Relaxed point defects in MoSc3N4 (I-43m)

Each is one defect in a periodic cell, named by the atoms that it adds and removes. Nearby atoms may have rearranged, and its site needn't be the most stable one. Unless it was free, the lattice is the bulk crystal's, which may come from another functional.

N in place of one Mo atom (Mo15N65Sc48, charge -5), loosely relaxed in r2SCAN:
128
Lattice="-8.8646 -8.8646 0 -8.8646 0 -8.8646 0 -8.8646 -8.8646" pbc="T T T"
Mo -9.915 -9.929 -16.779
Sc -14.461 -14.451 -16.646
Sc -12.172 -12.173 -16.638
N -7.839 -7.592 -15.358
Sc -14.475 -16.632 -14.491
Sc -16.639 -14.485 -14.463
N -14.45 -14.45 -14.451
N -12.147 -12.149 -14.457
N -9.962 -9.964 -14.458
Sc -7.781 -9.904 -14.546
Sc -9.89 -7.767 -14.522
Sc -9.946 -12.165 -14.434
Sc -12.163 -9.948 -14.433
Mo -12.332 -14.274 -14.28
Mo -14.272 -12.334 -14.28
N -7.75 -7.797 -13.996
Mo -14.276 -14.279 -12.326
Mo -12.309 -12.314 -12.333
Sc -12.198 -16.624 -12.204
N -12.146 -14.443 -12.158
Sc -9.953 -14.422 -12.19
Sc -16.626 -12.179 -12.187
N -14.44 -12.15 -12.162
N -10.013 -12.208 -12.219
Sc -7.762 -12.162 -12.198
Sc -14.415 -9.956 -12.191
N -12.201 -10.012 -12.222
Sc -9.963 -9.965 -12.205
Sc -5.579 -9.951 -12.21
Sc -12.16 -7.761 -12.191
N -5.495 -7.709 -12.179
Sc -9.949 -5.575 -12.199
N -7.712 -5.502 -12.176
N -7.78 -9.981 -12.101
N -9.976 -7.781 -12.095
Sc -7.75 -7.755 -12.072
Sc -12.164 -14.422 -9.963
N -9.96 -14.447 -9.977
Sc -7.759 -14.449 -9.956
Sc -14.417 -12.175 -9.971
N -12.2 -12.209 -10.023
Sc -9.967 -12.192 -9.985
Sc -5.568 -12.186 -9.973
N -7.772 -12.121 -9.986
N -14.44 -9.971 -9.993
Sc -12.198 -9.975 -9.987
N -10.014 -10.014 -10.014
N -5.582 -9.959 -9.968
Sc -3.34 -9.991 -10.004
N -12.136 -7.778 -9.981
N -3.304 -7.78 -9.982
Sc -5.523 -7.746 -9.982
Sc -12.192 -5.57 -9.969
N -9.962 -5.583 -9.962
Sc -7.743 -5.509 -9.983
N -5.512 -5.523 -10.015
Sc -9.992 -3.34 -10.005
N -7.768 -3.332 -9.976
Mo -9.84 -16.763 -9.872
Mo -16.747 -9.895 -9.948
Sc -14.474 -7.77 -9.942
N -7.709 -7.706 -9.941
Mo -7.889 -9.846 -9.839
Mo -9.843 -7.89 -9.835
N -7.758 -14.205 -7.863
Mo -9.842 -9.849 -7.884
Mo -7.887 -7.883 -7.867
N -1.191 -7.815 -7.892
Sc -9.891 -14.474 -7.784
Sc -12.171 -12.176 -7.771
Sc -7.737 -12.17 -7.757
N -9.966 -12.144 -7.788
N -12.14 -9.971 -7.788
N -3.335 -9.96 -7.782
Sc -14.496 -9.926 -7.804
N -14.243 -7.771 -7.829
N -5.579 -7.762 -7.777
Sc -3.329 -7.772 -7.767
Sc -12.183 -7.746 -7.766
N -7.76 -5.594 -7.773
Sc -5.551 -5.545 -7.769
N -9.955 -3.338 -7.784
Sc -7.772 -3.319 -7.787
N -7.793 -1.193 -7.838
N -5.508 -12.203 -7.727
N -7.714 -9.983 -7.708
Sc -5.528 -9.993 -7.747
N -9.993 -7.717 -7.712
N -12.205 -5.513 -7.728
Sc -9.99 -5.526 -7.749
N -3.326 -5.528 -7.726
N -5.522 -3.334 -7.73
Sc -9.951 -12.195 -5.577
Sc -12.202 -9.957 -5.584
N -9.964 -9.961 -5.591
N -7.768 -7.761 -5.588
Sc -5.541 -7.763 -5.566
N -3.318 -7.707 -5.551
N -5.579 -5.58 -5.595
Sc -7.761 -5.543 -5.564
N -7.718 -3.316 -5.551
N -3.285 -3.286 -5.595
N -5.545 -1.135 -5.561
N -7.712 -12.208 -5.531
Sc -7.74 -9.989 -5.53
N -5.513 -10.011 -5.535
N -12.21 -7.71 -5.526
Sc -9.984 -7.749 -5.546
N -10.013 -5.523 -5.528
N -1.146 -5.537 -5.545
Mo -3.445 -5.421 -5.431
Mo -5.426 -3.441 -5.438
Mo -5.416 -5.41 -3.474
Mo -3.461 -3.459 -3.482
N -7.765 -9.959 -3.356
N -5.517 -7.708 -3.35
N -7.71 -5.515 -3.361
N -1.157 -3.355 -3.361
N -3.355 -1.153 -3.366
Sc -9.983 -9.988 -3.342
N -9.953 -7.78 -3.315
Sc -7.742 -7.767 -3.341
N -3.282 -5.579 -3.297
N -5.58 -3.279 -3.301
N -7.805 -7.769 -1.162
N -5.529 -5.53 -1.171
N -3.347 -3.348 -1.167
N -1.156 -1.154 -1.171

N in place of one Mo atom (Mo15N65Sc48, charge -7, atomic moments summing to 1.8 μB), loosely relaxed in r2SCAN:
128
Lattice="-8.8646 -8.8646 0 -8.8646 0 -8.8646 0 -8.8646 -8.8646" pbc="T T T"
Mo -9.867 -9.897 -16.786
Sc -14.462 -14.461 -16.635
Sc -12.214 -12.217 -16.647
Sc -14.451 -16.645 -14.459
Sc -16.631 -14.464 -14.493
N -9.956 -9.979 -14.452
Sc -7.752 -9.952 -14.451
Sc -9.905 -7.782 -14.482
N -14.454 -14.453 -14.438
N -12.14 -12.15 -14.439
Sc -9.959 -12.195 -14.421
Sc -12.169 -9.961 -14.429
Mo -12.333 -14.275 -14.29
Mo -14.261 -12.325 -14.278
N -7.758 -7.854 -14.221
Mo -14.273 -14.285 -12.312
Mo -12.314 -12.333 -12.31
Sc -12.195 -16.638 -12.187
N -12.142 -14.46 -12.16
Sc -9.955 -14.43 -12.16
Sc -16.62 -12.211 -12.194
N -14.444 -12.156 -12.151
N -10.016 -12.221 -12.208
Sc -7.746 -12.199 -12.165
Sc -14.409 -9.977 -12.17
N -12.206 -10.02 -12.212
Sc -9.982 -9.987 -12.198
Sc -5.564 -9.999 -12.194
Sc -12.185 -7.732 -12.189
Sc -7.745 -7.749 -12.177
N -5.51 -7.727 -12.198
Sc -10.004 -5.569 -12.213
N -7.72 -5.525 -12.208
N -7.786 -9.977 -12.12
N -9.969 -7.788 -12.141
N -9.944 -14.466 -9.962
N -12.196 -12.211 -10.035
Sc -9.973 -12.211 -9.963
Sc -5.568 -12.216 -9.986
N -7.786 -12.084 -9.982
N -14.449 -9.98 -9.962
Sc -12.198 -9.996 -9.973
N -10.016 -10.013 -10.018
N -5.59 -9.956 -9.962
Sc -3.357 -10.02 -10.003
N -12.138 -7.789 -9.976
N -3.311 -7.795 -9.975
N -7.709 -7.703 -9.994
Sc -5.525 -7.735 -9.982
N -9.961 -5.599 -9.97
Sc -12.236 -5.548 -10.022
Sc -7.732 -5.537 -9.982
N -5.524 -5.535 -10.036
Sc -9.994 -3.372 -9.994
N -7.772 -3.332 -9.959
Mo -9.883 -16.824 -9.896
Sc -7.759 -14.513 -9.894
Sc -12.171 -14.425 -9.941
Sc -14.4 -12.207 -9.943
Mo -16.777 -9.907 -9.876
Sc -14.459 -7.786 -9.916
Mo -7.896 -9.824 -9.842
Mo -9.841 -7.881 -9.842
Mo -9.85 -9.831 -7.897
Mo -7.897 -7.866 -7.893
Sc -9.898 -14.501 -7.769
N -7.763 -13.965 -7.768
N -9.977 -12.084 -7.778
Sc -7.749 -12.055 -7.756
N -12.121 -9.976 -7.776
N -3.298 -9.973 -7.777
Sc -14.445 -9.946 -7.759
N -1.204 -7.876 -7.806
N -14.227 -7.845 -7.756
N -5.584 -7.774 -7.766
Sc -3.35 -7.757 -7.767
Sc -12.179 -7.748 -7.756
N -7.767 -5.59 -7.761
N -3.3 -5.558 -7.81
Sc -10.006 -5.542 -7.753
N -9.952 -3.313 -7.776
N -7.797 -1.172 -7.781
N -7.773 -15.328 -7.699
Sc -12.169 -12.217 -7.733
N -5.5 -12.163 -7.691
Sc -5.517 -9.988 -7.748
N -7.704 -9.928 -7.704
N -9.993 -7.704 -7.709
N -12.198 -5.528 -7.686
Sc -5.505 -5.542 -7.712
Sc -7.743 -3.37 -7.75
N -5.527 -3.335 -7.747
Mo -3.415 -5.461 -5.652
Sc -9.976 -12.204 -5.575
Sc -12.191 -10.003 -5.563
N -9.958 -9.96 -5.584
N -7.768 -7.771 -5.586
N -3.313 -7.757 -5.554
N -1.105 -5.561 -5.566
N -7.714 -12.163 -5.493
Sc -7.739 -9.986 -5.516
N -5.516 -10.008 -5.514
N -12.193 -7.73 -5.51
Sc -9.993 -7.744 -5.53
Sc -5.537 -7.738 -5.544
Sc -7.727 -5.558 -5.537
N -5.564 -5.606 -5.489
N -10.005 -5.531 -5.518
Mo -5.396 -3.485 -5.538
N -7.736 -3.351 -5.537
N -3.264 -3.309 -5.52
N -5.533 -1.149 -5.541
N -3.3 -5.592 -3.382
Sc -9.999 -10.014 -3.346
N -7.78 -9.974 -3.313
N -9.961 -7.796 -3.317
Sc -7.75 -7.763 -3.341
N -5.534 -7.752 -3.309
N -7.752 -5.549 -3.306
Mo -3.474 -3.454 -3.303
N -1.139 -3.362 -3.339
N -5.602 -3.293 -3.336
N -3.351 -1.137 -3.348
Mo -5.459 -5.44 -3.248
N -7.786 -7.849 -1.22
N -1.166 -1.197 -1.169
N -5.563 -5.568 -1.057
N -3.348 -3.353 -1.096

N in place of one Mo atom (Mo15N65Sc48, charge -2, atomic moments summing to 0.9 μB), loosely relaxed in r2SCAN:
128
Lattice="-8.8646 -8.8646 0 -8.8646 0 -8.8646 0 -8.8646 -8.8646" pbc="T T T"
Mo -9.82 -9.809 -16.775
Sc -14.443 -14.446 -16.618
Sc -12.184 -12.185 -16.621
N -9.941 -9.933 -14.461
Sc -7.743 -9.928 -14.468
Sc -14.441 -16.627 -14.443
Sc -16.601 -14.438 -14.434
N -14.423 -14.439 -14.435
Sc -9.947 -12.167 -14.423
N -12.134 -12.146 -14.44
Sc -12.166 -9.953 -14.424
Sc -9.913 -7.741 -14.378
Mo -12.304 -14.273 -14.267
Mo -14.26 -12.317 -14.268
N -7.74 -7.756 -14.238
Mo -14.264 -14.281 -12.311
Mo -12.3 -12.318 -12.319
Sc -12.185 -16.626 -12.18
Sc -9.95 -14.424 -12.165
Sc -16.61 -12.188 -12.181
N -10.007 -12.21 -12.205
Sc -7.751 -12.174 -12.17
Sc -14.402 -9.971 -12.176
N -12.193 -10.019 -12.209
Sc -9.965 -9.981 -12.186
Sc -5.56 -9.967 -12.185
Sc -12.181 -7.759 -12.166
Sc -7.73 -7.747 -12.166
N -5.499 -7.713 -12.189
Sc -9.957 -5.553 -12.173
N -7.704 -5.509 -12.189
N -12.135 -14.442 -12.141
N -14.425 -12.154 -12.145
N -7.772 -9.966 -12.129
N -9.958 -7.777 -12.146
Sc -12.166 -14.425 -9.953
Sc -14.403 -12.181 -9.963
N -12.19 -12.21 -10.011
Sc -9.966 -12.193 -9.978
Sc -5.561 -12.191 -9.959
N -7.769 -12.134 -9.961
N -14.434 -9.972 -9.965
Sc -12.198 -9.978 -9.976
N -10.009 -10.012 -10.009
N -5.586 -9.96 -9.954
Sc -3.344 -9.984 -9.981
N -12.13 -7.776 -9.96
N -3.311 -7.775 -9.964
N -7.713 -7.713 -9.988
Sc -5.541 -7.747 -9.995
Sc -12.185 -5.565 -9.956
N -9.953 -5.585 -9.952
Sc -7.736 -5.532 -9.985
N -5.512 -5.528 -10.002
Sc -9.983 -3.338 -9.979
N -7.756 -3.325 -9.967
N -9.942 -14.467 -9.93
Sc -7.742 -14.466 -9.928
Mo -16.732 -9.908 -9.902
Sc -14.465 -7.767 -9.929
Mo -9.811 -16.78 -9.801
Mo -7.883 -9.84 -9.838
Mo -9.837 -7.889 -9.838
Mo -9.844 -9.85 -7.885
Mo -7.874 -7.88 -7.88
N -0.091 -7.901 -7.893
N -7.739 -14.244 -7.752
Sc -12.177 -12.169 -7.755
N -9.958 -12.15 -7.772
N -12.132 -9.964 -7.775
N -3.31 -9.967 -7.775
Sc -14.465 -9.93 -7.761
N -14.28 -7.763 -7.759
N -5.604 -7.771 -7.766
N -7.77 -5.595 -7.765
Sc -5.552 -5.533 -7.755
N -9.945 -3.262 -7.781
N -7.734 -1.264 -7.782
Sc -9.913 -14.383 -7.74
Sc -7.734 -12.169 -7.744
N -5.499 -12.193 -7.71
N -7.714 -9.99 -7.709
Sc -5.546 -9.998 -7.741
Sc -12.186 -7.752 -7.747
N -9.989 -7.72 -7.714
Sc -3.454 -7.736 -7.733
N -1.434 -7.739 -7.737
N -12.18 -5.507 -7.712
Sc -9.98 -5.548 -7.744
N -3.351 -5.512 -7.708
Sc -7.734 -3.358 -7.749
N -5.517 -3.34 -7.714
Sc -12.184 -9.958 -5.563
N -9.954 -9.958 -5.577
N -7.768 -7.768 -5.585
N -5.578 -5.577 -5.573
N -3.28 -3.284 -5.576
Sc -9.953 -12.177 -5.55
N -7.707 -12.191 -5.506
Sc -7.737 -9.992 -5.53
N -5.515 -10.011 -5.521
Sc -9.978 -7.751 -5.543
Sc -5.554 -7.764 -5.531
N -12.178 -7.714 -5.503
N -3.347 -7.709 -5.509
N -10.002 -5.523 -5.516
Sc -7.76 -5.547 -5.542
N -1.136 -5.536 -5.53
N -7.71 -3.333 -5.519
N -5.527 -1.151 -5.528
Mo -3.46 -5.411 -5.405
Mo -5.411 -3.451 -5.407
Mo -3.451 -3.454 -3.455
Sc -7.736 -7.756 -3.355
Mo -5.417 -5.422 -3.445
Sc -9.983 -9.986 -3.33
N -7.761 -9.971 -3.321
N -9.945 -7.787 -3.258
N -5.517 -7.719 -3.334
N -3.282 -5.578 -3.279
N -7.711 -5.523 -3.33
N -5.574 -3.288 -3.28
N -1.148 -3.349 -3.342
N -3.345 -1.158 -3.345
N -7.734 -7.786 -1.255
N -5.526 -5.535 -1.142
N -3.342 -3.346 -1.149
N -1.147 -1.152 -1.149

N in place of one Mo atom (Mo15N65Sc48, charge -4, atomic moments summing to 2.6 μB), loosely relaxed in r2SCAN:
128
Lattice="-8.8646 -8.8646 0 -8.8646 0 -8.8646 0 -8.8646 -8.8646" pbc="T T T"
Mo -9.884 -9.886 -16.819
Sc -14.46 -14.456 -16.648
Sc -12.188 -12.187 -16.641
N -7.791 -7.669 -15.329
Sc -14.477 -16.622 -14.478
Sc -16.626 -14.486 -14.469
N -14.445 -14.444 -14.451
N -12.147 -12.148 -14.459
N -9.948 -9.952 -14.467
Sc -7.767 -9.89 -14.53
Sc -9.879 -7.762 -14.521
Sc -9.953 -12.163 -14.437
Sc -12.162 -9.952 -14.438
Mo -12.325 -14.278 -14.282
Mo -14.277 -12.323 -14.284
N -7.748 -7.784 -13.963
Mo -14.271 -14.276 -12.323
Mo -12.311 -12.314 -12.339
Sc -12.194 -16.624 -12.198
N -12.145 -14.44 -12.158
Sc -9.957 -14.417 -12.19
Sc -16.622 -12.195 -12.199
N -10.015 -12.205 -12.225
Sc -7.76 -12.16 -12.194
N -14.439 -12.148 -12.16
Sc -14.418 -9.959 -12.191
N -12.204 -10.015 -12.224
Sc -9.963 -9.964 -12.206
Sc -5.579 -9.954 -12.202
Sc -12.16 -7.762 -12.193
N -5.492 -7.709 -12.171
Sc -9.954 -5.579 -12.198
N -7.71 -5.496 -12.169
N -7.782 -9.98 -12.085
N -9.978 -7.781 -12.085
Sc -7.752 -7.755 -12.052
Sc -12.166 -14.422 -9.969
N -9.96 -14.448 -9.984
Sc -14.418 -12.171 -9.975
N -12.203 -12.206 -10.029
Sc -9.971 -12.196 -9.988
Sc -5.571 -12.186 -9.979
N -7.777 -12.117 -9.983
N -14.445 -9.963 -9.985
Sc -12.194 -9.974 -9.991
N -10.013 -10.013 -10.016
N -5.586 -9.958 -9.962
Sc -3.346 -9.994 -10.008
N -12.121 -7.778 -9.981
N -3.319 -7.776 -9.979
Sc -5.519 -7.742 -9.983
Sc -12.188 -5.571 -9.977
N -9.959 -5.585 -9.961
Sc -7.744 -5.519 -9.982
N -5.516 -5.516 -10.014
Sc -9.995 -3.344 -10.007
N -7.775 -3.318 -9.978
Mo -9.867 -16.783 -9.918
Sc -7.752 -14.457 -9.949
Mo -16.781 -9.872 -9.912
Sc -14.461 -7.756 -9.946
N -7.703 -7.703 -9.932
Mo -7.891 -9.84 -9.829
Mo -9.841 -7.889 -9.831
N -7.751 -14.213 -7.85
Mo -9.841 -9.84 -7.888
Mo -7.887 -7.884 -7.867
N -1.242 -7.778 -7.853
Sc -9.897 -14.49 -7.789
Sc -12.168 -12.175 -7.777
Sc -7.748 -12.172 -7.763
N -9.966 -12.135 -7.791
N -12.135 -9.968 -7.792
Sc -5.536 -9.987 -7.75
N -3.317 -9.964 -7.791
Sc -14.472 -9.915 -7.792
N -14.222 -7.761 -7.835
N -5.594 -7.768 -7.773
Sc -3.34 -7.755 -7.764
Sc -12.172 -7.749 -7.764
N -7.768 -5.59 -7.772
Sc -9.988 -5.536 -7.751
Sc -5.549 -5.549 -7.772
N -9.962 -3.317 -7.791
Sc -7.756 -3.338 -7.77
N -7.767 -1.224 -7.843
N -5.508 -12.193 -7.73
N -7.711 -9.989 -7.706
N -9.992 -7.71 -7.707
N -12.194 -5.509 -7.73
N -3.334 -5.524 -7.731
N -5.522 -3.338 -7.734
Sc -9.957 -12.199 -5.585
Sc -12.196 -9.96 -5.585
N -9.964 -9.963 -5.598
N -7.767 -7.765 -5.589
Sc -5.555 -7.762 -5.562
Sc -7.763 -5.553 -5.563
N -5.581 -5.579 -5.597
N -3.287 -3.29 -5.598
N -5.547 -1.133 -5.556
N -7.716 -12.203 -5.527
Sc -7.747 -9.985 -5.542
N -5.518 -10.01 -5.532
N -12.207 -7.716 -5.526
Sc -9.986 -7.747 -5.542
N -3.327 -7.718 -5.546
N -10.011 -5.517 -5.533
N -1.139 -5.545 -5.546
N -7.718 -3.32 -5.546
Mo -3.454 -5.422 -5.43
Mo -5.421 -3.451 -5.436
Mo -5.417 -5.419 -3.475
Mo -3.46 -3.461 -3.483
Sc -9.994 -9.994 -3.356
N -5.52 -7.715 -3.357
N -7.715 -5.52 -3.357
N -1.156 -3.359 -3.369
N -3.36 -1.158 -3.37
N -7.776 -9.96 -3.335
N -9.959 -7.777 -3.335
Sc -7.759 -7.759 -3.341
N -3.282 -5.581 -3.302
N -5.58 -3.283 -3.304
N -7.759 -7.761 -1.163
N -5.526 -5.526 -1.176
N -3.352 -3.351 -1.169
N -1.17 -1.17 -1.196
